Relaxed surfaces of ZrTa5C5 (C2/m)

Miller indices refer to the conventional cell with roughly a = 10.0 Å, b = 4.5 Å, c = 6.3 Å, beta = 108.4°. A slab's termination, or an adsorbate's site, needn't be the most stable one. Unless it was free, the lattice is the bulk crystal's, which may come from another functional.

A (010) slab with CO added as an adsorbate (C21OTa20Zr4), relaxed in RPBE with the first 22 atoms held:
46
Lattice="6.3477 0 0 -3.1486 9.5295 0 0 0 21.8219" pbc="T T F"
C 4.74 1.693 6.134
C 1.6 4.765 6.103
C -1.541 7.837 6.134
C 1.63 1.638 6.231
C 1.569 7.892 6.231
Zr 0 0 6.254
Ta 3.174 0 6.412
Ta 0.083 3.11 6.404
Ta 3.132 3.109 6.429
Ta 0.067 6.421 6.429
Ta 3.116 6.419 6.404
C 0 0 8.477
C -0.009 3.112 8.519
C 3.213 3.155 8.538
Ta -1.574 4.765 8.517
C -0.014 6.375 8.538
C 3.208 6.418 8.519
Ta 1.606 1.579 8.566
Ta 4.775 1.576 8.564
Zr 1.6 4.765 8.575
Ta -1.576 7.954 8.564
Ta 1.593 7.95 8.566
Zr 0.001 0 10.736
C 1.622 1.643 10.796
C 4.746 1.622 10.799
Ta 0.004 3.181 10.757
Ta 3.182 3.208 10.759
Ta 0.036 6.334 10.755
Ta 3.21 6.34 10.766
C -1.525 7.93 10.766
C 1.595 7.879 10.821
Ta 3.207 0.006 10.852
C 1.602 4.767 10.856
Ta 1.541 1.606 12.897
Ta 4.78 1.649 12.934
Ta 4.763 4.779 12.923
Ta -1.598 7.917 12.863
Ta 1.636 7.903 12.961
C 0.065 0.008 13.052
C -0.053 3.155 13.101
Zr 1.592 4.764 13.079
C 3.205 6.389 13.12
C 3.212 3.135 13.165
C -0.027 6.4 13.159
C -0.082 9.527 13.212
O 4.06 0.015 14.233
